Relaxed structures from a DFT study of an N dangling bond (backed by two Si) near the interface of SiO2 on Si3N4

They can include metastable forms and reference structures, such as a clean host or a free molecule. Learned potentials proposed many of the starting structures, and made any amorphous part.

A periodic cell (H10N81O75Si97, charge +2, net moment 1 μB), relaxed in r2SCAN:
263
Lattice="11.3 0 0 0 11.3 0 0.0291 0.0511 25.4063" pbc="T T T"
Si 6.89 8.641 0.228
O 6.328 10.166 0.154
N 1.825 6.481 0.33
Si 3.225 9.749 0.291
O 10.521 10.595 0.313
O 9 5.897 0.384
N 10.738 7.874 0.428
Si 9.635 2.243 0.669
O 5.004 5.951 0.805
N 4.204 8.383 0.804
N 1.69 9.277 0.871
O 11.074 2.953 0.952
Si 1.154 2.029 1.053
Si 6.118 4.81 1.071
N 3.79 11.16 1.093
N 8.292 3.072 1.27
Si 3.492 3.828 1.321
Si 5.521 10.924 1.292
Si 10.035 6.618 1.386
N 6.277 1.043 1.67
O 2.552 2.553 1.687
N 5.1 3.52 1.747
N 6.652 7.987 1.837
N 9.281 0.865 1.855
Si 1.561 6.144 1.943
Si 10.641 11.119 1.866
N 11.236 5.526 1.99
Si 7.791 1.584 2.096
N 0.676 0.897 2.227
N 2.744 4.975 2.341
Si 5.044 8.426 2.35
N 7.117 5.285 2.427
Si 1.319 9.198 2.559
Si 5.536 2.174 2.762
Si 8.042 3.891 2.75
N 5.207 10.055 2.814
Si 7.418 6.921 2.913
N 9.166 7.078 2.927
H 10.283 9.051 2.915
N 10.994 9.773 2.858
Si 3.762 11.027 2.88
N 1.505 7.55 3.071
N 7.112 2.573 3.448
Si 11.004 4.633 3.422
H 3.651 6.876 3.435
N 2.387 10.191 3.51
N 4.308 1.274 3.647
N 9.495 3.898 3.684
N 4.443 7.458 3.666
Si 0.705 1.713 3.826
N 0.89 3.446 3.755
Si 2.404 4.252 3.844
H 9.688 1.545 3.867
N 10.46 1.34 4.481
N 11.187 5.997 4.65
Si 9.696 6.732 4.55
N 6.869 7.248 4.61
N 2.442 5.68 4.739
Si 1.363 6.928 4.704
N 1.943 1.152 4.918
N 3.438 3.524 5.015
Si 3.521 1.853 5.105
Si 5.254 7.123 5.118
Si 1.88 10.723 5.079
N 8.535 5.5 5.294
Si 9.035 3.869 5.36
N 0.323 10.394 5.671
Si 10.274 0.302 5.768
N 9.276 7.769 5.872
N 8.137 2.58 5.967
Si 3.288 4.973 5.975
Si 7.818 6.834 5.995
N 4.857 5.67 6.059
H 10.926 4.894 6.238
N 1.837 7.701 6.213
N 3.072 10.139 6.225
N 8.914 10.667 6.27
H 5.537 10.567 6.46
N 10.208 4.245 6.568
N 5.044 8.201 6.559
N 4.178 1.502 6.68
Si 3.303 8.533 6.779
Si 9.317 9.09 6.907
Si 4.274 11.112 6.987
N 10.732 0.851 7.298
N 2.267 5.173 7.378
N 7.004 6.539 7.45
Si 0.361 10.64 7.372
Si 7.419 2.448 7.507
Si 5.794 5.249 7.471
N 6.04 3.522 7.6
Si 1.808 6.79 7.738
Si 7.976 10.894 7.748
N 7.704 9.149 7.752
N 6.771 0.842 7.908
Si 6.378 8.113 7.946
N 10.764 9.289 7.955
N 1.63 0.211 8.147
Si 4.641 2.528 8.077
N 0.54 3.182 8.217
Si 10.211 3.812 8.229
N 3.186 7.681 8.307
Si 0.522 1.497 8.394
N 8.898 2.711 8.458
Si 1.934 4.068 8.636
N 4.205 10.828 8.707
N 3.231 3.074 8.864
N 4.896 5.526 8.872
N 0.585 6.955 8.941
Si 5.65 0.363 9.248
N 8.874 11.171 9.181
Si 0.236 8.612 9.311
Si 2.588 10.972 9.449
N 10.174 4.897 9.54
Si 4.299 7.002 9.478
N 5.618 8.135 9.501
Si 9.402 1.466 9.58
H 5.218 4.943 9.639
N 5.08 1.863 9.691
N 1.707 9.528 9.86
N 11.092 1.306 9.956
H 9.314 4.904 10.072
N 1.666 4.809 10.168
Si 0.218 5.745 10.209
N 6.467 10.643 10.29
Si 3.554 2.301 10.427
N 2.404 0.998 10.667
Si 8.047 11.189 10.685
N 10.897 8.697 10.889
Si 5.856 9.154 10.887
N 8.434 1.597 10.966
N 3.823 6.494 11.041
H 8.776 7.083 11.023
Si 0.634 0.882 11.389
Si 2.89 5.014 11.369
Si 1.169 9.216 11.477
N 3.658 3.485 11.704
N 11.134 6.262 11.828
Si 9.944 7.565 11.774
O 7.044 8.757 11.941
N 4.446 9.187 11.917
N 8.698 10.779 12.232
Si 3.747 7.646 12.339
N 0.944 10.689 12.265
N 2.014 8.006 12.394
Si 9.072 1.198 12.497
N 10.776 1.621 12.589
O 2.185 5.406 12.782
O 5.594 4.761 12.919
Si 1.117 6.616 12.947
Si 7.436 9.957 13.025
N 6.081 11.078 13.026
Si 4.526 3.556 13.265
N 9.599 8.185 13.322
Si 4.601 10.266 13.334
H 10.195 8.976 13.547
O 3.25 11.15 13.518
O 5.401 2.253 13.576
O 8.029 1.66 13.669
N 4.641 7.065 13.753
Si 1.691 10.761 13.809
Si 6.004 5.976 13.918
O 7.447 6.774 13.888
Si 6.497 1.16 13.965
Si 0.107 1.91 14.142
O 1.207 3.082 14.171
O 0.805 6.892 14.518
Si 8.405 7.954 14.538
O 0.883 0.568 14.618
O 3.597 3.765 14.612
O 1.513 9.423 14.66
N 7.565 9.46 14.664
N 4.84 9.561 14.904
O 10.25 2.216 15.2
O 6.189 5.169 15.319
Si 4.506 7.931 15.255
Si 2.245 3.295 15.422
O 6.379 0.543 15.473
Si 1.513 8.027 15.468
Si 6.278 10.203 15.656
O 3.034 7.628 15.827
O 9.128 7.775 15.963
O 2.428 1.869 16.223
O 5.635 7.412 16.321
O 1.518 4.362 16.451
Si 6.33 5.978 16.716
Si 10.235 2.004 16.804
O 10.506 5.797 16.824
O 0.8 8.253 16.885
O 0.085 0.971 17.246
O 8.744 1.549 17.151
Si 9.308 6.796 17.24
O 7.827 6.111 17.324
O 6.15 9.967 17.258
Si 1.691 0.904 17.366
Si 0.208 4.67 17.411
O 1.971 10.581 17.468
O 10.575 3.37 17.562
O 5.465 5.147 17.753
Si 1.215 9.269 18.1
O 4.682 2.8 18.358
Si 7.97 1.797 18.541
O 7.278 3.263 18.574
Si 5.827 10.78 18.635
O 6.831 0.711 18.715
O 2.258 1.591 18.722
Si 5.8 3.916 18.732
O 9.675 7.519 18.656
O 11.093 9.727 18.733
O 4.369 0.167 18.762
O 0.601 5.115 18.9
Si 3.826 1.655 19.123
O 2.093 8.408 19.188
Si 9.982 8.859 19.537
O 9.053 1.51 19.699
O 8.563 9.589 19.77
O 6.03 9.845 19.949
O 5.734 4.613 20.183
O 3.845 6.57 20.207
Si 0.742 4.985 20.503
Si 2.513 7.478 20.47
O 3.93 2.124 20.666
O 1.834 3.814 20.737
O 1.324 6.451 20.939
Si 7.376 9.854 20.856
O 10.616 8.755 21.044
Si 4.84 5.614 21.082
Si 8.968 1.003 21.232
O 10.657 4.562 21.3
Si 3.139 3.249 21.507
O 7.671 11.335 21.498
O 10.245 0.081 21.605
O 2.896 8.47 21.711
O 8.955 2.419 22.032
O 3.985 4.556 21.979
O 5.802 6.53 21.987
O 7.289 8.718 22.017
Si 10.846 9.975 22.116
O 1.123 10.283 22.367
Si 10.042 3.554 22.451
O 2.671 2.456 22.817
Si 6.826 7.407 22.862
Si 2.198 9.224 22.941
O 11.277 2.673 22.998
O 8.107 6.494 23.288
O 10.137 9.466 23.483
Si 1.405 2.926 23.663
O 9.341 4.316 23.717
O 1.454 4.608 23.761
O 1.289 8.158 23.779
O 3.695 6.549 23.993
O 3.229 9.841 24.055
Si 8.339 5.362 24.431
N 6.13 7.796 24.393
Si 2.56 5.499 24.556
H 9.553 1.773 24.719
O 1.499 1.878 24.908
O 6.923 4.772 25.025
Si 4.716 7.178 25.116
Si 9.977 9.275 25.064
O 3.387 4.245 25.184
Si 1.095 7.996 25.363
O 8.467 8.893 25.377

A periodic cell (H10N81O75Si97, charge +3), relaxed in r2SCAN:
263
Lattice="11.3 0 0 0 11.3 0 0.0291 0.0511 25.4063" pbc="T T T"
O 8.447 8.856 0.005
O 6.318 10.154 0.149
Si 6.899 8.637 0.233
N 1.828 6.465 0.329
Si 3.227 9.736 0.278
O 10.555 10.584 0.315
O 8.997 5.895 0.388
N 10.743 7.866 0.427
Si 9.633 2.236 0.658
O 5.015 5.945 0.816
N 4.201 8.368 0.797
O 11.073 2.94 0.947
N 1.704 9.255 0.878
Si 1.157 2.023 1.044
Si 6.128 4.797 1.073
N 3.795 11.145 1.102
N 8.29 3.062 1.283
Si 3.497 3.818 1.322
Si 5.529 10.92 1.288
Si 10.035 6.614 1.389
N 6.287 1.027 1.691
O 2.562 2.538 1.681
N 9.286 0.848 1.831
N 5.108 3.507 1.751
N 6.645 7.986 1.847
Si 1.561 6.129 1.943
Si 10.653 11.117 1.867
N 11.232 5.518 1.996
Si 7.807 1.567 2.105
N 0.692 0.887 2.221
N 2.746 4.962 2.34
N 7.12 5.277 2.43
Si 5.029 8.396 2.357
Si 1.325 9.181 2.567
Si 5.537 2.168 2.772
Si 8.053 3.892 2.761
N 5.186 10.041 2.793
Si 7.418 6.911 2.924
N 9.165 7.082 2.924
H 10.288 9.049 2.928
N 11.005 9.765 2.858
Si 3.753 11.037 2.896
N 1.508 7.538 3.07
Si 11.002 4.63 3.436
H 3.689 6.813 3.441
N 7.122 2.563 3.455
N 2.388 10.186 3.514
N 4.314 1.265 3.657
N 0.886 3.436 3.749
N 9.495 3.885 3.703
N 4.434 7.452 3.683
Si 0.712 1.706 3.817
Si 2.399 4.242 3.845
H 9.685 1.719 3.975
N 10.466 1.311 4.458
Si 9.694 6.733 4.553
N 6.865 7.242 4.612
N 2.437 5.669 4.738
N 11.186 5.998 4.652
Si 1.367 6.921 4.708
N 1.948 1.143 4.91
N 3.433 3.516 5.008
Si 3.519 1.854 5.117
Si 1.886 10.719 5.09
Si 5.246 7.135 5.155
N 8.537 5.518 5.277
Si 9.02 3.884 5.389
N 0.317 10.412 5.671
Si 10.264 0.309 5.764
N 9.273 7.783 5.866
N 8.123 2.594 5.962
Si 3.297 4.968 5.971
N 4.863 5.644 6.047
Si 7.822 6.833 5.999
N 1.846 7.704 6.208
N 3.071 10.138 6.23
H 10.898 4.931 6.26
N 8.913 10.679 6.277
H 5.542 10.622 6.427
N 10.224 4.231 6.576
N 5.061 8.221 6.551
N 4.168 1.514 6.691
Si 3.337 8.523 6.779
Si 9.301 9.091 6.913
Si 4.278 11.117 6.976
N 10.733 0.862 7.298
N 2.263 5.174 7.375
N 7.004 6.537 7.446
Si 0.358 10.636 7.374
Si 7.408 2.449 7.474
Si 5.789 5.252 7.462
N 6.039 3.522 7.616
Si 1.806 6.799 7.735
N 7.69 9.149 7.743
Si 7.954 10.887 7.737
N 6.771 0.846 7.914
Si 6.337 8.119 7.897
N 10.755 9.298 7.958
N 1.629 0.21 8.14
Si 4.638 2.535 8.086
N 0.542 3.184 8.25
Si 10.213 3.818 8.226
N 3.166 7.69 8.318
Si 0.534 1.497 8.398
N 8.902 2.698 8.453
Si 1.943 4.083 8.642
N 4.205 10.833 8.701
N 3.225 3.075 8.875
N 4.889 5.527 8.867
N 0.569 6.956 8.937
Si 5.644 0.367 9.247
N 8.868 11.165 9.172
Si 0.232 8.612 9.31
Si 2.593 10.973 9.442
N 10.169 4.888 9.548
Si 4.29 7.006 9.466
N 5.608 8.14 9.481
Si 9.41 1.45 9.569
H 5.232 4.96 9.637
N 5.076 1.863 9.699
N 1.696 9.539 9.859
N 11.095 1.286 9.95
H 9.283 4.974 10.029
N 1.663 4.82 10.172
Si 0.213 5.75 10.209
N 6.462 10.645 10.286
Si 3.554 2.307 10.435
N 2.401 1 10.666
Si 8.037 11.186 10.676
N 10.896 8.704 10.892
Si 5.856 9.144 10.865
N 8.435 1.594 10.954
N 3.824 6.496 11.038
H 8.771 7.092 11.026
Si 0.644 0.879 11.391
Si 2.891 5.02 11.372
Si 1.171 9.217 11.478
N 3.652 3.488 11.71
N 11.131 6.274 11.828
Si 9.94 7.573 11.775
O 7.046 8.758 11.928
N 4.449 9.187 11.907
N 8.698 10.783 12.222
Si 3.748 7.648 12.33
N 0.95 10.69 12.267
N 2.016 8.01 12.393
Si 9.081 1.209 12.492
N 10.783 1.628 12.581
O 2.187 5.414 12.787
O 5.591 4.762 12.919
Si 1.118 6.621 12.95
Si 7.433 9.95 13.016
N 6.085 11.078 13.02
Si 4.523 3.557 13.27
N 9.588 8.206 13.321
Si 4.601 10.266 13.316
O 3.252 11.145 13.521
O 5.399 2.251 13.566
H 10.219 8.961 13.576
O 8.03 1.663 13.656
N 4.651 7.072 13.748
Si 1.691 10.764 13.816
Si 6.012 5.972 13.917
O 7.45 6.778 13.878
Si 6.498 1.165 13.958
Si 0.109 1.92 14.143
O 1.207 3.091 14.174
O 0.795 6.903 14.515
Si 8.402 7.952 14.544
O 0.882 0.575 14.612
O 3.599 3.767 14.616
O 1.506 9.426 14.661
N 7.55 9.455 14.66
N 4.849 9.556 14.891
O 10.242 2.213 15.191
O 6.198 5.172 15.318
Si 4.507 7.922 15.258
Si 2.246 3.299 15.428
O 6.378 0.546 15.464
Si 1.505 8.032 15.473
Si 6.279 10.211 15.663
O 3.032 7.633 15.817
O 9.131 7.779 15.961
O 2.426 1.869 16.222
O 5.637 7.412 16.318
O 1.522 4.368 16.453
Si 6.335 5.977 16.72
Si 10.231 2.007 16.799
O 10.511 5.803 16.821
O 0.8 8.256 16.889
O 8.74 1.551 17.147
O 0.082 0.974 17.238
Si 9.314 6.798 17.243
O 7.831 6.117 17.322
O 6.136 9.969 17.256
Si 1.687 0.908 17.368
Si 0.209 4.673 17.412
O 1.969 10.584 17.466
O 10.573 3.375 17.551
O 5.466 5.148 17.751
Si 1.215 9.274 18.106
O 4.679 2.801 18.352
Si 7.968 1.797 18.54
O 7.276 3.263 18.573
Si 5.821 10.783 18.641
O 6.83 0.709 18.708
O 2.254 1.596 18.722
Si 5.797 3.914 18.732
O 9.677 7.523 18.657
O 11.092 9.732 18.737
O 4.364 0.169 18.76
O 0.596 5.115 18.902
Si 3.822 1.659 19.121
O 2.095 8.411 19.188
Si 9.982 8.863 19.54
O 9.051 1.509 19.698
O 8.56 9.588 19.773
O 6.026 9.844 19.95
O 5.731 4.613 20.183
O 3.847 6.573 20.209
Si 0.743 4.986 20.504
Si 2.514 7.479 20.468
O 3.934 2.127 20.662
O 1.835 3.815 20.738
O 1.326 6.453 20.94
Si 7.373 9.857 20.856
O 10.614 8.757 21.048
Si 4.838 5.612 21.082
Si 8.963 1.005 21.232
O 10.659 4.563 21.304
Si 3.141 3.249 21.505
O 7.665 11.337 21.499
O 10.237 0.083 21.611
O 2.898 8.473 21.709
O 8.95 2.422 22.031
O 3.984 4.556 21.983
O 5.802 6.526 21.993
O 7.285 8.723 22.021
Si 10.839 9.976 22.117
Si 10.042 3.552 22.448
O 1.115 10.285 22.376
O 2.673 2.447 22.811
Si 6.83 7.405 22.855
Si 2.195 9.226 22.935
O 11.273 2.665 22.999
O 8.109 6.497 23.296
O 10.13 9.462 23.486
Si 1.405 2.912 23.654
O 9.346 4.315 23.719
O 1.457 4.593 23.766
O 1.297 8.155 23.78
O 3.702 6.536 23.994
O 3.23 9.845 24.051
Si 8.343 5.358 24.43
N 6.14 7.787 24.403
Si 2.567 5.482 24.553
H 9.535 1.785 24.703
O 1.504 1.865 24.903
O 6.928 4.762 25.027
Si 4.724 7.155 25.113
Si 9.986 9.272 25.067
O 3.404 4.237 25.186
Si 1.096 7.975 25.357

A periodic cell (H10N81O75Si97, net moment 1 μB), relaxed in r2SCAN:
263
Lattice="11.3 0 0 0 11.3 0 0.0291 0.0511 25.4063" pbc="T T T"
Si 6.874 8.634 0.242
O 6.314 10.159 0.153
N 1.807 6.471 0.337
Si 3.222 9.737 0.306
O 10.504 10.59 0.319
O 9.004 5.897 0.366
N 10.725 7.864 0.421
Si 9.614 2.249 0.696
O 5.003 5.926 0.791
N 4.192 8.368 0.81
O 11.074 2.938 0.93
N 1.68 9.27 0.869
Si 1.149 2.014 1.054
Si 6.13 4.797 1.088
N 3.787 11.152 1.091
N 8.292 3.094 1.315
Si 3.487 3.82 1.326
Si 5.521 10.922 1.303
Si 10.016 6.615 1.405
N 6.28 1.041 1.673
O 2.555 2.535 1.667
N 5.096 3.51 1.741
N 9.262 0.863 1.837
N 6.633 7.973 1.828
Si 10.621 11.123 1.883
N 11.215 5.506 1.988
Si 1.538 6.13 1.957
Si 7.787 1.599 2.129
N 0.677 0.879 2.216
N 2.725 4.959 2.334
N 7.111 5.29 2.433
Si 5.032 8.416 2.372
Si 1.307 9.188 2.567
Si 5.531 2.168 2.772
Si 8.033 3.903 2.822
N 10.984 9.764 2.849
N 5.203 10.052 2.811
Si 7.397 6.931 2.95
N 9.155 7.103 2.899
H 10.272 9.046 2.945
Si 3.757 11.02 2.889
N 1.483 7.539 3.069
Si 10.992 4.613 3.439
N 7.09 2.568 3.469
H 3.636 6.867 3.459
N 2.382 10.18 3.507
N 4.301 1.264 3.646
N 0.885 3.419 3.735
N 9.507 3.851 3.723
N 4.406 7.479 3.683
Si 0.704 1.69 3.829
Si 2.389 4.235 3.847
H 9.706 1.84 4.099
N 10.461 1.275 4.451
Si 9.658 6.702 4.535
N 11.166 5.988 4.632
N 6.829 7.376 4.584
N 2.418 5.662 4.731
Si 1.344 6.913 4.718
N 1.948 1.131 4.909
N 3.432 3.514 4.999
Si 3.514 1.851 5.112
N 8.429 5.53 5.117
Si 1.887 10.703 5.093
Si 5.242 7.202 5.154
Si 9.039 4 5.433
N 0.321 10.389 5.666
Si 10.274 0.29 5.775
Si 7.784 6.827 5.925
N 9.27 7.752 5.854
N 8.169 2.639 5.99
Si 3.305 4.978 5.961
N 4.864 5.658 6.018
N 1.845 7.687 6.213
N 3.068 10.122 6.231
H 10.935 4.91 6.321
N 8.916 10.655 6.268
H 5.549 10.662 6.396
N 10.213 4.262 6.617
N 5.061 8.262 6.557
N 4.159 1.511 6.688
Si 3.349 8.505 6.796
Si 9.294 9.06 6.896
Si 4.28 11.108 6.96
N 10.733 0.83 7.312
N 2.272 5.152 7.372
Si 5.791 5.254 7.423
N 7.003 6.533 7.401
Si 0.357 10.617 7.372
Si 7.442 2.456 7.52
N 6.053 3.517 7.603
Si 1.818 6.776 7.741
N 7.692 9.138 7.744
Si 7.972 10.872 7.736
N 6.787 0.842 7.911
Si 6.325 8.115 7.855
N 10.759 9.266 7.951
N 1.634 0.183 8.141
Si 4.662 2.527 8.076
Si 10.255 3.774 8.217
N 0.587 3.134 8.268
N 3.162 7.666 8.325
Si 0.537 1.47 8.403
N 8.92 2.687 8.473
Si 1.953 4.045 8.631
N 4.217 10.819 8.691
N 4.906 5.516 8.848
N 3.264 3.074 8.882
N 0.575 6.931 8.945
Si 5.66 0.351 9.232
N 8.873 11.141 9.177
Si 0.235 8.588 9.303
Si 4.295 6.991 9.441
Si 2.598 10.944 9.432
N 5.614 8.124 9.468
Si 9.412 1.433 9.567
N 10.213 4.826 9.575
H 5.277 4.957 9.609
N 5.099 1.845 9.7
N 1.693 9.526 9.87
N 11.091 1.244 9.965
H 9.343 4.839 10.087
N 1.696 4.806 10.167
Si 0.233 5.715 10.202
N 6.464 10.632 10.296
Si 3.57 2.28 10.417
N 2.418 0.974 10.667
Si 8.05 11.165 10.669
Si 5.861 9.124 10.843
N 10.895 8.674 10.892
N 8.443 1.569 10.964
N 3.854 6.477 11.035
H 8.786 7.038 11.04
Si 0.651 0.848 11.372
Si 2.916 5.004 11.353
Si 1.168 9.198 11.468
N 3.67 3.463 11.711
N 11.153 6.234 11.838
Si 9.964 7.529 11.768
O 7.037 8.731 11.931
N 4.459 9.168 11.91
N 8.702 10.749 12.227
Si 3.757 7.628 12.316
N 0.944 10.664 12.279
N 2.026 7.996 12.402
Si 9.081 1.165 12.482
N 10.783 1.59 12.593
O 2.22 5.396 12.782
O 5.614 4.736 12.926
Si 1.139 6.596 12.936
Si 7.433 9.933 13
N 6.084 11.06 13.031
Si 4.534 3.534 13.252
N 9.616 8.157 13.322
Si 4.605 10.242 13.314
H 10.184 8.977 13.514
O 3.257 11.127 13.527
O 5.412 2.239 13.595
O 8.044 1.631 13.67
N 4.655 7.046 13.751
Si 1.696 10.739 13.805
Si 6.013 5.958 13.912
O 7.462 6.749 13.897
Si 6.51 1.139 13.958
Si 0.117 1.885 14.131
O 1.212 3.065 14.173
O 0.828 6.865 14.518
Si 8.418 7.941 14.525
O 0.903 0.555 14.629
O 3.61 3.746 14.616
N 7.57 9.44 14.65
O 1.518 9.414 14.681
N 4.845 9.544 14.898
O 10.269 2.203 15.202
Si 4.517 7.914 15.243
O 6.196 5.156 15.322
Si 2.255 3.283 15.41
O 6.393 0.527 15.473
Si 1.527 8.005 15.459
Si 6.285 10.185 15.635
O 3.049 7.613 15.831
O 9.125 7.768 15.966
O 2.436 1.862 16.232
O 5.638 7.4 16.326
O 1.526 4.35 16.448
Si 6.335 5.969 16.711
Si 10.248 1.994 16.8
O 10.505 5.781 16.82
O 0.816 8.225 16.885
O 8.754 1.547 17.148
Si 9.31 6.785 17.235
O 6.161 9.953 17.245
O 0.091 0.958 17.258
O 7.83 6.097 17.33
Si 1.698 0.889 17.361
Si 0.217 4.66 17.402
O 1.975 10.566 17.471
O 10.588 3.358 17.565
O 5.474 5.136 17.753
Si 1.222 9.247 18.094
O 4.69 2.79 18.363
Si 7.98 1.785 18.537
O 7.285 3.251 18.583
Si 5.839 10.766 18.618
O 6.84 0.7 18.704
O 2.266 1.569 18.723
Si 5.807 3.908 18.735
O 9.681 7.5 18.657
O 11.098 9.704 18.727
O 4.382 0.157 18.754
O 0.607 5.113 18.891
Si 3.833 1.641 19.123
O 2.099 8.398 19.191
Si 9.989 8.841 19.54
O 9.063 1.49 19.693
O 8.568 9.571 19.765
O 6.039 9.835 19.936
O 5.741 4.609 20.184
O 3.841 6.555 20.205
Si 0.745 4.973 20.495
Si 2.513 7.468 20.477
O 3.932 2.109 20.666
O 1.845 3.807 20.714
O 1.321 6.44 20.935
Si 7.38 9.838 20.854
O 10.618 8.741 21.046
Si 4.841 5.606 21.085
Si 8.979 0.988 21.23
O 10.659 4.545 21.281
Si 3.137 3.238 21.506
O 7.676 11.323 21.487
O 10.252 0.062 21.595
O 2.895 8.456 21.716
O 8.962 2.407 22.018
O 3.991 4.539 21.971
O 5.797 6.532 21.979
O 7.283 8.706 22.01
Si 10.849 9.957 22.128
O 1.128 10.264 22.359
Si 10.044 3.548 22.45
O 2.66 2.447 22.807
Si 6.815 7.401 22.877
O 11.283 2.671 22.986
Si 2.198 9.207 22.958
O 8.094 6.482 23.28
O 10.136 9.463 23.488
Si 1.404 2.924 23.674
O 9.333 4.321 23.69
O 1.454 4.606 23.746
O 1.282 8.144 23.782
O 3.684 6.54 23.997
O 3.228 9.831 24.058
Si 8.332 5.356 24.436
N 6.113 7.795 24.391
Si 2.548 5.495 24.573
H 9.506 1.819 24.73
O 1.497 1.866 24.901
O 6.921 4.758 25.02
Si 4.707 7.167 25.131
Si 9.965 9.268 25.079
O 3.368 4.231 25.182
O 8.446 8.883 25.343
Si 1.082 7.989 25.374
